Relaxed crystal structures

V6C5 (P3112), relaxed in r2SCAN:
{"group": "P3_112", "cell": {"a": 5.083, "c": 14.3}, "sites": [["V", "6c", 0.1357, 0.2475, 0.4094], ["V", "6c", 0.1109, 0.5844, 0.2509], ["V", "6c", 0.4719, 0.2223, 0.2518], ["C", "3a", 0.1078, 0.8922, "1/3"], ["C", "3a", 0.4439, 0.5561, "1/3"], ["C", "3a", 0.7798, 0.2202, "1/3"], ["C", "3b", 0.4461, 0.5539, "5/6"], ["C", "3b", 0.7798, 0.2202, "5/6"]]}
